Relaxed point defects in Dy2O3 (Ia-3)

Each is one defect in a periodic cell, named by the atoms that it adds and removes. Nearby atoms may have rearranged, and its site needn't be the most stable one. Unless it was free, the lattice is the bulk crystal's, which may come from another functional.

Cl in place of one O atom (ClDy32O47, charge -1), loosely relaxed in r2SCAN:
80
Lattice="0 0 -10.5978 0 10.5978 0 10.5978 0 0" pbc="T T T"
Dy -0.001 0.006 -10.578
Dy 5.302 0.023 -10.589
Dy 2.654 8.269 -10.592
Dy 7.854 2.303 -10.523
Dy 0.02 5.367 -10.526
O 3.784 1.396 -9.597
O 1.512 6.682 -9.554
O 9.11 9.233 -9.566
O 6.752 3.952 -9.544
O 3.885 4.369 -9.289
O 4.262 9.094 -9.256
O 9.53 1.498 -9.22
O 1.015 3.792 -9.214
O 6.353 6.799 -9.246
O 6.651 1.018 -9.105
O 9.225 6.368 -9.083
O 1.373 9.545 -9.108
Dy 0.037 7.905 -8.304
Dy 5.175 2.794 -8.244
Dy 3.036 10.583 -7.978
Dy 8.24 10.59 -7.974
Dy 7.623 5.284 -7.943
Dy 2.404 5.175 -7.844
Dy 0.004 2.638 -7.583
Dy 5.3 7.942 -7.628
O 1.425 1.022 -6.847
O 4.436 1.309 -6.771
O 9.23 4.247 -6.76
O 3.906 6.453 -6.814
O 6.677 9.513 -6.79
O 6.476 3.757 -6.683
O 9.502 9.013 -6.726
O 1.028 6.799 -6.636
O 6.777 6.64 -6.382
O 9.118 1.303 -6.35
O 1.372 3.92 -6.29
O 3.794 9.215 -6.341
Dy 2.956 2.493 -5.633
Dy 10.589 10.399 -5.506
Dy 5.209 5.19 -5.425
Dy 7.969 2.966 -5.268
Dy 10.584 5.297 -5.27
Dy 2.659 7.61 -5.302
Dy 7.902 8.234 -5.308
Dy 5.3 10.55 -5.291
O 6.8 1.345 -4.243
O 3.795 3.919 -4.181
O 9.082 6.688 -4.229
O 1.508 9.272 -4.244
Cl 0.914 1.791 -4.076
O 3.914 1.046 -3.86
O 4.233 6.78 -3.944
O 6.373 9.071 -3.917
O 9.247 9.569 -3.865
O 9.508 3.849 -3.81
O 6.654 4.227 -3.816
O 1.353 6.373 -3.78
Dy 5.284 2.642 -2.998
Dy 10.592 7.964 -2.982
Dy 7.625 0.002 -2.657
Dy 2.981 5.304 -2.657
Dy 8.231 5.342 -2.659
Dy 2.373 10.575 -2.616
Dy 5.291 7.939 -2.339
Dy 10.429 2.809 -2.034
O 6.661 6.398 -1.52
O 3.928 9.561 -1.512
O 9.174 1.065 -1.43
O 6.33 1.493 -1.374
O 4.252 3.805 -1.4
O 1.339 4.322 -1.439
O 9.547 6.831 -1.362
O 1.058 9.119 -1.371
O 1.455 1.4 -1.096
O 3.803 6.692 -1.078
O 6.792 9.24 -1.055
O 9.001 4.014 -0.928
Dy 2.647 3.025 -0.009
Dy 5.306 5.314 -0.044
Dy 7.937 7.63 0.001

Cl in place of one O atom (ClDy32O47, atomic moments summing to 0.7 μB), relaxed in r2SCAN:
80
Lattice="0 0 -10.5978 0 10.5978 0 10.5978 0 0" pbc="T T T"
Dy 10.593 0.005 -10.586
Dy 7.933 7.625 -10.593
Dy 2.65 8.272 -10.595
Dy 7.87 2.302 -10.543
Dy 0.007 5.366 -10.535
O 3.783 1.386 -9.585
O 9.103 9.235 -9.567
O 6.758 3.94 -9.539
O 1.513 6.675 -9.537
O 4.263 9.086 -9.256
O 9.53 1.5 -9.224
O 1.023 3.795 -9.22
O 3.899 4.316 -9.218
O 6.349 6.788 -9.232
O 6.641 1.043 -9.104
O 9.219 6.362 -9.081
O 1.369 9.544 -9.108
Dy 5.236 2.734 -8.28
Dy 0.016 7.917 -8.308
Dy 3.029 10.567 -7.981
Dy 8.239 10.593 -7.977
Dy 2.353 5.242 -7.897
Dy 7.617 5.283 -7.937
Dy 10.597 2.638 -7.59
Dy 5.297 7.933 -7.622
O 1.433 1.04 -6.849
O 4.412 1.34 -6.767
O 9.227 4.239 -6.755
O 3.913 6.4 -6.804
O 6.669 9.517 -6.797
O 6.425 3.765 -6.67
O 9.496 9.021 -6.732
O 1.03 6.803 -6.647
O 9.116 1.307 -6.354
O 6.778 6.642 -6.36
O 1.423 3.937 -6.331
O 3.797 9.204 -6.348
Dy 2.945 2.47 -5.608
Dy 10.589 10.399 -5.511
Dy 5.253 5.235 -5.37
Dy 7.965 2.967 -5.266
Dy 10.591 5.293 -5.269
Dy 2.66 7.603 -5.298
Dy 7.909 8.248 -5.306
Dy 5.303 10.549 -5.294
O 1.51 9.269 -4.252
O 6.79 1.351 -4.244
O 3.807 3.933 -4.213
O 9.09 6.687 -4.237
Cl 0.911 1.797 -4.087
O 3.896 1.067 -3.881
O 4.25 6.782 -3.937
O 6.367 9.076 -3.917
O 9.249 9.573 -3.871
O 9.509 3.846 -3.816
O 6.656 4.242 -3.811
O 1.36 6.369 -3.786
Dy 5.286 2.645 -2.997
Dy 10.593 7.966 -2.987
Dy 7.624 0.002 -2.659
Dy 2.983 5.305 -2.652
Dy 8.243 5.346 -2.652
Dy 2.368 10.57 -2.618
Dy 5.296 7.94 -2.323
Dy 10.437 2.812 -2.039
O 6.657 6.382 -1.504
O 3.927 9.562 -1.512
O 9.178 1.069 -1.441
O 6.324 1.491 -1.377
O 4.245 3.806 -1.393
O 1.343 4.325 -1.437
O 9.547 6.833 -1.361
O 1.06 9.118 -1.374
O 1.46 1.4 -1.099
O 3.799 6.685 -1.064
O 6.791 9.238 -1.051
O 9.008 4.015 -0.93
Dy 5.299 0.014 0
Dy 2.646 3.015 -0.01
Dy 5.297 5.311 -0.024

Cl in place of one O atom (ClDy64O95, charge +1), relaxed in r2SCAN:
160
Lattice="-10.5978 -10.5978 0 -10.5978 0 -10.5978 0 -10.5978 -10.5978" pbc="T T T"
O -12.097 -11.96 -20.168
O -14.868 -14.397 -19.822
O -17.28 -16.946 -19.696
Dy -12.949 -10.601 -18.584
Dy -13.601 -15.891 -18.545
Dy -15.916 -13.244 -18.208
Dy -10.578 -7.975 -18.199
O -17.275 -14.852 -17.388
O -14.547 -11.641 -17.395
O -9.158 -9.574 -17.423
O -16.825 -19.757 -17.344
O -14.879 -17.39 -17.27
O -11.719 -12.185 -17.339
O -19.659 -17.273 -16.968
O -12.069 -9.298 -16.954
O -14.412 -14.522 -16.947
Dy -18.299 -18.801 -16.111
Dy -10.607 -10.828 -16.122
Dy -13.26 -18.203 -15.899
Dy -15.877 -15.866 -15.885
Dy -10.609 -15.883 -15.9
Dy -18.554 -13.592 -15.894
Dy -13.295 -12.924 -15.893
Dy -10.577 -5.327 -15.86
O -17.36 -17.253 -14.873
O -14.417 -19.832 -14.848
O -12.104 -14.513 -14.846
O -9.077 -11.938 -14.849
O -14.403 -9.233 -14.848
Cl -9.739 -8.856 -14.665
O -11.646 -17.386 -14.531
O -16.945 -14.397 -14.514
O -14.852 -12.09 -14.519
O -11.943 -11.631 -14.471
O -6.72 -9.532 -14.466
O -14.528 -16.947 -14.388
O -19.817 -14.859 -14.387
O -9.229 -14.832 -14.4
O -11.673 -6.764 -14.409
Dy -15.898 -18.551 -13.589
Dy -10.601 -13.243 -13.59
Dy -13.567 -10.594 -13.263
Dy -18.2 -15.894 -13.242
Dy -12.903 -15.897 -13.244
Dy -8.235 -10.65 -13.194
Dy -2.99 -10.601 -13.243
Dy -12.94 -5.251 -13.241
Dy -10.601 -18.544 -12.911
Dy -15.887 -13.252 -12.901
Dy -5.302 -13.254 -12.906
Dy -10.739 -7.782 -12.622
O -11.974 -20.148 -12.095
O -9.227 -16.942 -12.096
O -14.521 -14.859 -12.086
O -17.265 -11.652 -12.102
O -6.675 -11.638 -12.095
O -11.634 -14.392 -11.971
O -20.148 -12.096 -11.967
O -9.54 -12.085 -11.973
O -12.001 -9.531 -12.044
O -14.855 -9.113 -11.975
O -4.264 -9.1 -11.972
O -6.355 -6.801 -11.975
O -9.238 -6.271 -12.023
O -11.656 -3.776 -11.958
O -14.379 -11.973 -11.658
O -9.119 -9.201 -11.682
O -12.096 -17.266 -11.643
O -17.387 -14.533 -11.643
O -6.806 -14.518 -11.641
O -3.82 -11.962 -11.639
O -12.174 -6.588 -11.527
Dy -7.955 -18.21 -10.6
Dy -10.599 -15.902 -10.598
Dy -5.315 -15.89 -10.594
Dy -13.242 -13.596 -10.593
Dy -18.536 -12.91 -10.612
Dy -7.957 -12.915 -10.578
Dy -15.889 -10.616 -10.62
Dy -10.603 -10.606 -10.585
Dy -5.301 -10.587 -10.59
Dy -13.297 -8.311 -10.557
Dy -2.649 -8.284 -10.604
Dy -7.943 -7.593 -10.585
Dy -5.289 -5.306 -10.592
Dy -13.27 -2.976 -10.592
Dy -10.6 -5.225 -10.543
O -9.11 -14.519 -9.551
O -12.089 -11.973 -9.551
O -17.379 -9.236 -9.579
O -6.807 -9.221 -9.556
O -14.417 -6.668 -9.547
O -3.802 -6.678 -9.542
O -9.089 -3.918 -9.538
O -9.562 -17.398 -9.225
O -14.835 -14.424 -9.218
O -16.921 -12.122 -9.245
O -6.354 -12.089 -9.229
O -11.64 -9.102 -9.225
O -1.054 -9.1 -9.223
O -9.563 -6.784 -9.222
O -11.966 -14.864 -9.092
O -9.233 -11.643 -9.099
O -14.519 -9.57 -9.111
O -3.941 -9.549 -9.111
O -6.673 -6.345 -9.095
O -11.985 -4.231 -9.088
O -9.22 -1.048 -9.104
Dy -10.605 -13.254 -8.279
Dy -15.875 -7.943 -8.339
Dy -5.299 -7.947 -8.278
Dy -10.595 -2.662 -8.327
Dy -8.297 -15.883 -7.958
Dy -18.164 -10.636 -7.99
Dy -12.899 -10.605 -7.939
Dy -7.617 -10.591 -7.943
Dy -8.284 -5.299 -7.934
Dy -2.969 -5.327 -7.932
Dy -10.605 -7.941 -7.6
Dy -5.282 -2.678 -7.61
O -14.514 -11.666 -6.795
O -9.233 -9.545 -6.793
O -1.347 -6.385 -6.75
O -11.983 -6.336 -6.794
O -6.665 -4.268 -6.783
O -9.57 -14.418 -6.655
O -11.64 -12.093 -6.668
O -6.351 -9.101 -6.67
O -4.223 -6.828 -6.65
O -9.55 -3.77 -6.667
O -6.781 -1.39 -6.353
O -6.81 -11.969 -6.344
O -12.101 -9.222 -6.341
O -9.109 -6.658 -6.338
O -3.79 -3.948 -6.341
Dy -13.233 -12.92 -5.301
Dy -10.6 -10.595 -5.294
Dy -5.314 -10.596 -5.296
Dy -7.955 -8.286 -5.295
Dy -2.622 -7.635 -5.262
Dy -5.286 -5.32 -5.296
Dy -7.923 -3.001 -5.295
Dy -5.273 -0.046 -5.299
O -9.106 -11.971 -4.252
O -6.797 -6.671 -4.251
O -1.484 -3.934 -4.256
O -9.554 -9.102 -3.926
O -6.333 -3.812 -3.926
O -4.246 -1.513 -3.924
O -11.972 -11.646 -3.802
O -6.676 -9.549 -3.802
O -3.923 -6.351 -3.799
Dy -10.596 -13.244 -2.989
Dy -5.304 -7.949 -2.986
Dy -8.291 -10.598 -2.651
Dy -7.611 -5.299 -2.649
O -3.952 -4.235 -1.486
O -6.347 -6.791 -1.369
O -9.106 -9.224 -1.049
Dy -10.597 -10.591 -0.006

Cl in place of one O atom (ClDy32O47, charge +1), loosely relaxed in HSE06:
80
Lattice="0 0 -10.5978 0 10.5978 0 10.5978 0 0" pbc="T T T"
Dy 7.899 2.285 -10.567
Dy 2.651 3.008 -10.593
Dy 5.295 5.301 -10.596
Dy 7.932 7.606 -10.592
Dy 2.657 8.279 -10.596
Dy 10.596 10.595 -10.595
Dy 0.001 5.366 -10.546
O 3.813 1.371 -9.586
O 9.112 9.224 -9.575
O 6.778 3.921 -9.54
O 1.499 6.688 -9.541
O 9.544 1.488 -9.223
O 1.029 3.811 -9.221
O 6.346 6.77 -9.218
O 4.267 9.083 -9.247
O 6.669 1.032 -9.126
O 3.914 4.247 -9.103
O 9.214 6.355 -9.087
O 1.378 9.547 -9.109
Dy 5.324 2.658 -8.336
Dy -0.001 7.924 -8.324
Dy 3.032 10.568 -7.989
Dy 8.259 10.577 -7.984
Dy 2.304 5.311 -7.949
Dy 7.611 5.282 -7.938
Dy 0.013 2.625 -7.596
Dy 5.299 7.925 -7.612
O 1.434 1.026 -6.82
O 9.235 4.217 -6.756
O 3.927 6.331 -6.782
O 6.664 9.528 -6.795
O 4.363 1.443 -6.749
O 6.353 3.783 -6.663
O 1.038 6.802 -6.661
O 9.485 9.016 -6.743
O 9.123 1.301 -6.365
O 1.527 3.926 -6.374
O 6.794 6.657 -6.353
O 3.809 9.204 -6.358
Dy 2.89 2.389 -5.514
Dy 10.575 10.372 -5.516
Dy 7.967 2.968 -5.276
Dy 0.01 5.283 -5.275
Dy 5.332 5.307 -5.293
Dy 2.67 7.585 -5.297
Dy 7.919 8.261 -5.301
Dy 5.313 10.556 -5.302
O 3.842 3.936 -4.284
O 9.111 6.674 -4.251
O 1.508 9.251 -4.255
O 6.778 1.359 -4.249
Cl 0.859 1.735 -4.069
O 3.872 1.073 -3.873
O 4.265 6.785 -3.918
O 6.355 9.092 -3.92
O 9.248 9.552 -3.87
O 9.526 3.837 -3.824
O 6.682 4.241 -3.803
O 1.381 6.354 -3.803
Dy 5.299 2.646 -3
Dy 0.004 7.949 -2.996
Dy 7.623 0.001 -2.664
Dy 3.001 5.3 -2.65
Dy 8.269 5.337 -2.644
Dy 2.365 10.536 -2.599
Dy 5.309 7.934 -2.302
Dy 10.453 2.82 -2.027
O 9.189 1.072 -1.45
O 6.658 6.355 -1.483
O 3.931 9.545 -1.502
O 6.33 1.481 -1.387
O 4.241 3.806 -1.386
O 1.362 4.325 -1.433
O 9.544 6.823 -1.368
O 1.067 9.11 -1.378
O 1.472 1.401 -1.097
O 3.805 6.672 -1.05
O 6.798 9.224 -1.062
O 9.029 4.008 -0.931
Dy 5.31 10.589 -0.016

Cl in place of one O atom (ClDy32O47, atomic moments summing to 0.6 μB), loosely relaxed in HSE06:
80
Lattice="0 0 -10.5978 0 10.5978 0 10.5978 0 0" pbc="T T T"
Dy 10.593 0.006 -10.587
Dy 7.933 7.618 -10.594
Dy 2.65 8.275 -10.593
Dy 7.873 2.295 -10.545
Dy 0.008 5.367 -10.537
O 3.791 1.391 -9.588
O 9.106 9.232 -9.569
O 6.757 3.934 -9.536
O 1.505 6.679 -9.531
O 4.258 9.094 -9.25
O 9.528 1.492 -9.22
O 1.024 3.806 -9.215
O 3.9 4.318 -9.216
O 6.351 6.785 -9.23
O 6.647 1.042 -9.112
O 9.219 6.364 -9.087
O 1.372 9.543 -9.112
Dy 5.236 2.733 -8.281
Dy 0.014 7.92 -8.311
Dy 3.032 10.577 -7.981
Dy 8.243 10.589 -7.98
Dy 2.353 5.239 -7.893
Dy 7.613 5.285 -7.939
Dy 0.007 2.635 -7.59
Dy 5.298 7.934 -7.617
O 1.433 1.037 -6.831
O 4.408 1.344 -6.764
O 9.227 4.233 -6.757
O 3.911 6.404 -6.799
O 6.672 9.517 -6.79
O 6.424 3.775 -6.677
O 1.031 6.798 -6.651
O 9.493 9.027 -6.732
O 9.12 1.309 -6.362
O 6.777 6.647 -6.363
O 3.802 9.205 -6.352
O 1.424 3.932 -6.332
Dy 2.948 2.472 -5.608
Dy 10.572 10.398 -5.505
Dy 5.254 5.237 -5.371
Dy 7.958 2.972 -5.275
Dy 10.591 5.291 -5.273
Dy 2.661 7.601 -5.301
Dy 7.907 8.252 -5.302
Dy 5.301 10.555 -5.295
O 6.784 1.356 -4.241
O 3.815 3.932 -4.213
O 9.094 6.687 -4.237
O 1.501 9.27 -4.25
Cl 0.906 1.783 -4.081
O 3.889 1.069 -3.876
O 4.247 6.781 -3.936
O 6.365 9.083 -3.914
O 9.243 9.566 -3.864
O 9.507 3.84 -3.82
O 6.66 4.24 -3.817
O 1.365 6.371 -3.796
Dy 5.286 2.648 -3
Dy 10.594 7.959 -2.991
Dy 7.613 0.004 -2.658
Dy 2.989 5.308 -2.654
Dy 8.25 5.341 -2.655
Dy 2.369 10.559 -2.609
Dy 5.299 7.936 -2.319
Dy 10.438 2.815 -2.037
O 6.662 6.38 -1.5
O 3.925 9.555 -1.506
O 9.177 1.073 -1.444
O 6.322 1.488 -1.377
O 4.241 3.812 -1.396
O 1.345 4.326 -1.437
O 9.544 6.826 -1.365
O 1.06 9.117 -1.376
O 1.459 1.405 -1.103
O 3.804 6.688 -1.065
O 6.787 9.233 -1.053
O 9.018 4.009 -0.932
Dy 5.3 0.011 -0.002
Dy 2.645 3.025 -0.004
Dy 5.297 5.31 -0.022

Cl in place of one O atom (ClDy32O47, charge -1), relaxed in HSE06:
80
Lattice="0 0 -10.5978 0 10.5978 0 10.5978 0 0" pbc="T T T"
Dy 5.302 0.023 -10.59
Dy 10.595 0.006 -10.583
Dy 2.653 8.275 -10.591
Dy 7.858 2.294 -10.524
Dy 0.021 5.367 -10.524
O 3.792 1.405 -9.595
O 1.499 6.693 -9.56
O 9.115 9.227 -9.569
O 6.748 3.945 -9.537
O 3.884 4.371 -9.289
O 4.258 9.104 -9.251
O 9.529 1.488 -9.217
O 1.019 3.8 -9.207
O 6.357 6.795 -9.243
O 6.663 1.006 -9.118
O 9.224 6.369 -9.089
O 1.376 9.546 -9.114
Dy 0.037 7.906 -8.309
Dy 5.166 2.797 -8.238
Dy 3.038 10.59 -7.977
Dy 8.247 10.584 -7.979
Dy 7.618 5.284 -7.943
Dy 2.408 5.166 -7.836
Dy 0.009 2.635 -7.58
Dy 5.3 7.942 -7.622
O 1.426 1.021 -6.835
O 4.427 1.312 -6.766
O 9.229 4.241 -6.759
O 3.906 6.456 -6.808
O 6.681 9.512 -6.784
O 6.475 3.768 -6.685
O 9.502 9.02 -6.725
O 1.03 6.793 -6.639
O 9.121 1.304 -6.36
O 6.774 6.644 -6.385
O 1.37 3.916 -6.288
O 3.801 9.214 -6.346
Dy 2.957 2.501 -5.634
Dy 10.576 10.403 -5.499
Dy 5.205 5.187 -5.429
Dy 7.963 2.971 -5.273
Dy 10.585 5.297 -5.275
Dy 2.66 7.609 -5.305
Dy 7.9 8.241 -5.307
Dy 5.297 10.555 -5.292
O 6.793 1.35 -4.239
O 3.805 3.92 -4.177
O 9.084 6.688 -4.228
O 1.498 9.272 -4.242
Cl 0.912 1.781 -4.074
O 3.915 1.048 -3.854
O 4.226 6.78 -3.94
O 6.373 9.077 -3.915
O 9.24 9.561 -3.861
O 9.506 3.845 -3.815
O 6.659 4.221 -3.822
O 1.357 6.376 -3.79
Dy 5.285 2.645 -2.999
Dy 10.591 7.959 -2.988
Dy 7.614 0.003 -2.656
Dy 2.989 5.309 -2.658
Dy 8.241 5.335 -2.66
Dy 2.37 10.568 -2.612
Dy 5.294 7.937 -2.331
Dy 10.435 2.81 -2.037
O 6.666 6.395 -1.516
O 3.924 9.556 -1.507
O 9.173 1.071 -1.436
O 6.328 1.489 -1.374
O 4.248 3.814 -1.402
O 1.341 4.325 -1.437
O 9.545 6.821 -1.367
O 1.06 9.119 -1.375
O 1.455 1.404 -1.098
O 3.811 6.697 -1.077
O 6.787 9.235 -1.056
O 9.014 4.006 -0.931
Dy 2.647 3.036 -0.006
Dy 5.306 5.313 -0.04
Dy 7.939 7.622 -0.003
